Crystal record: MnCoCu2Te4 (P-42m)

MnCoCu2Te4 was built from MnCu3Te4 (P-43m; itself a constructed crystal) by replacing 33.3% of the Cu by Fe in an ordered pattern, then replacing Fe by Co.

The geometry is from r2SCAN (VASP, 500 eV cutoff) under symmetry constraints. Single-point runs followed with BEEF-vdW (VASP). Values from PBEsol (VASP) and the machine-learned potential PET-OMat-S follow a separate relaxation.

Computing times, on virtual CPUs of a shared Intel Xeon server
Method | k-points | One run
r2SCAN (VASP) | 6×4×4 | not given
PBEsol (VASP) | 6×4×4 | not given
BEEF-vdW (VASP) | 6×4×4 | not given
HSE06 (VASP) | 3×2×2 | not given
PET-OMat-S | n/a | under 1 s on 1 CPU
PBEsol+DMFT (w2dynamics) | 6×6×6 | 9.9 min on 8 CPUs
One run is the wall time to compute the 16-atom cell from scratch, at fixed geometry with those k-points, plus any analysis of its bands, orbitals and charges, which differs between methods. DMFT's k-points and times are for primitive cells, which can have fewer atoms, and one run covers its bands and all the iterations of its loop.

r2SCAN tends to overstate a metal's moments. The formation energy's elemental references include antiferromagnetic fcc Mn. BEEF-vdW is a GGA with nonlocal correlation for dispersion forces, fitted with surface chemistry in mind. The density of states is a broadened average over interpolated bands, and can be 20% or more from the value at the Fermi level itself. The spins were started antiparallel, and another order may lie lower.

{"space_group": "P-42m (No. 111)", "abc_angstrom": [5.82, 5.82, 5.868], "angles": [90, 90, 90], "sites": [["Mn", "1b", 0.5, 0.5, 0.5], ["Co", "1d", 0.5, 0.5, 0], ["Cu", "2f", 0, 0.5, 0.5], ["Te", "4n", 0.2419, 0.7581, 0.231]]}

Formation energy (eV/atom): r2SCAN gives −0.196, PBEsol gives −0.057, PET-OMat-S gives −0.085
Volume per atom (Å³): r2SCAN gives 24.84, PBEsol gives 22.87, PET-OMat-S gives 24.41
Bulk modulus (GPa): PET-OMat-S gives 20
Density of states within 0.4 eV of E_F (states/eV per atom): r2SCAN gives 0.50, PBEsol gives 0.61, BEEF-vdW gives 0.63

It has no band gap in r2SCAN, and the states at the Fermi level are mainly Te p, Co d and Cu d. Dynamical mean-field theory (PBEsol+DMFT in w2dynamics; U = 7.3 eV and J = 0.88 eV on Co d; U = 6 eV and J = 0.76 eV on Mn d; a static U of 2 eV on Te p) describes the paramagnet at 600 K. Such results depend on U and J, and some true Mott insulators stay metals. The paramagnet is a metal whose carriers scatter off the localised d electrons of Mn, so no mass enhancement is given. It has unscreened d moments of up to 3.5 μB.

At 0 K, PET-OMat-S finds no imaginary vibration in a supercell of 32 atoms.